Relaxed structures: Pm-3m PrMg(110) on Im-3m Nb(110)

4 cells of PrMg(110) on 11 of Nb(110), with [1-10] along [1-13]; the film is strained by −1.2% and −1.2% in the plane and +0.8% along its normal. The learned potential PET-MAD placed the film on the substrate, for up to three pairs of terminations. DFT then relaxed up to 6 Å on each side of the interface, with the rest of the substrate held and the rest of the film rigid, and the same atoms of each slab alone.

The interface (20 Mg, 55 Nb and 20 Pr atoms), relaxed in r2SCAN+rVV10:
95
Lattice="0.951 5.3795 0 -15.2155 2.6897 0 0 0 36" pbc="T T F"
Nb -12.365 2.686 6.502
Nb -9.512 2.686 6.502
Nb -6.659 2.686 6.502
Nb -3.806 2.686 6.502
Nb -0.954 2.686 6.502
Nb -13.316 5.376 6.502
Nb -10.463 5.376 6.502
Nb -7.61 5.376 6.502
Nb -4.757 5.376 6.502
Nb -1.904 5.376 6.502
Nb 0.949 5.376 6.502
Nb -4.757 1.343 8.728
Nb -1.904 1.343 8.728
Nb -14.267 4.033 8.728
Nb -11.414 4.033 8.728
Nb -8.561 4.033 8.728
Nb -5.708 4.033 8.728
Nb -2.855 4.033 8.728
Nb -0.002 4.033 8.728
Nb -12.365 6.723 8.728
Nb -9.512 6.723 8.728
Nb -6.659 6.723 8.728
Nb 0 0 11.075
Nb -12.363 2.69 11.075
Nb -9.51 2.69 11.075
Nb -6.657 2.69 11.075
Nb -3.804 2.69 11.075
Nb -0.951 2.69 11.075
Nb -13.313 5.38 11.075
Nb -10.461 5.38 11.075
Nb -7.608 5.38 11.075
Nb -4.755 5.38 11.075
Nb -1.902 5.38 11.075
Nb -4.748 1.313 13.418
Nb -1.914 1.415 13.397
Nb -11.406 4.035 13.353
Nb -8.562 3.98 13.369
Nb -5.691 3.981 13.398
Nb -14.258 4.099 13.37
Nb -2.854 4.077 13.416
Nb -0.002 4.117 13.402
Nb -9.511 6.705 13.382
Nb -6.653 6.662 13.406
Nb -12.354 6.752 13.375
Nb -12.363 2.796 15.633
Nb -0.855 2.838 15.644
Nb -7.681 5.164 15.649
Nb -10.462 5.278 15.64
Nb -13.246 5.535 15.626
Nb -9.572 2.532 15.675
Nb -6.737 2.58 15.653
Nb -3.802 2.705 15.709
Nb -15.122 2.934 15.661
Nb -4.801 5.303 15.767
Nb -1.829 5.495 15.779
Mg 0.351 4.765 18.334
Mg -6.991 6.273 18.276
Mg -10.903 6.848 18.272
Mg -3.331 5.547 18.405
Pr -1.928 2.473 18.464
Pr -5.673 3.211 18.487
Pr -9.447 3.877 18.479
Pr -13.322 4.504 18.469
Mg 0.038 2.277 21.242
Mg -11.376 4.284 21.248
Pr -1.391 5.298 21.241
Pr -5.219 5.942 21.246
Pr -9.001 6.632 21.23
Pr -12.799 7.309 21.225
Mg -3.776 2.928 21.267
Mg -7.583 3.594 21.268
Pr -1.874 2.572 24.02
Pr -5.678 3.244 24.02
Pr -9.482 3.917 24.02
Pr -13.286 4.589 24.02
Mg 0.503 4.925 24.02
Mg -3.301 5.598 24.02
Mg -7.104 6.27 24.02
Mg -10.908 6.943 24.02
Pr -1.4 5.265 26.84
Pr -5.204 5.937 26.84
Pr -9.007 6.61 26.84
Pr -12.811 7.282 26.84
Mg 0.032 2.24 26.869
Mg -3.772 2.912 26.869
Mg -7.576 3.585 26.869
Mg -11.38 4.257 26.869
Pr -1.877 2.565 29.609
Pr -5.681 3.237 29.609
Pr -9.485 3.91 29.609
Pr -13.289 4.582 29.609
Mg 0.5 4.92 29.577
Mg -3.304 5.592 29.577
Mg -7.107 6.264 29.577
Mg -10.911 6.937 29.577

The strained slab of Pm-3m PrMg(110) alone (20 Mg and 20 Pr atoms), relaxed in r2SCAN+rVV10:
40
Lattice="0.951 5.3795 0 -15.2155 2.6897 0 0 0 25.6" pbc="T T F"
Mg 0.547 5.169 7.244
Mg -3.258 5.842 7.245
Mg -7.061 6.514 7.245
Mg -10.865 7.187 7.245
Pr -1.831 2.816 7.408
Pr -5.635 3.488 7.407
Pr -9.439 4.16 7.407
Pr -13.243 4.833 7.408
Pr -1.356 5.504 10.036
Pr -5.16 6.176 10.036
Pr -8.964 6.849 10.036
Pr -12.767 7.521 10.036
Mg 0.07 2.478 10.084
Mg -3.734 3.15 10.083
Mg -7.537 3.822 10.083
Mg -11.341 4.495 10.083
Pr -1.831 2.821 12.816
Pr -5.635 3.494 12.816
Pr -9.439 4.166 12.816
Pr -13.243 4.839 12.816
Mg 0.546 5.175 12.816
Mg -3.258 5.847 12.816
Mg -7.061 6.52 12.816
Mg -10.865 7.192 12.816
Pr -1.357 5.514 15.636
Pr -5.16 6.187 15.636
Pr -8.964 6.859 15.636
Pr -12.768 7.532 15.636
Mg 0.075 2.489 15.665
Mg -3.729 3.162 15.665
Mg -7.533 3.834 15.665
Mg -11.336 4.507 15.665
Pr -1.834 2.815 18.405
Pr -5.638 3.487 18.405
Pr -9.442 4.16 18.405
Pr -13.245 4.832 18.405
Mg 0.543 5.169 18.372
Mg -3.26 5.841 18.372
Mg -7.064 6.514 18.372
Mg -10.868 7.186 18.372
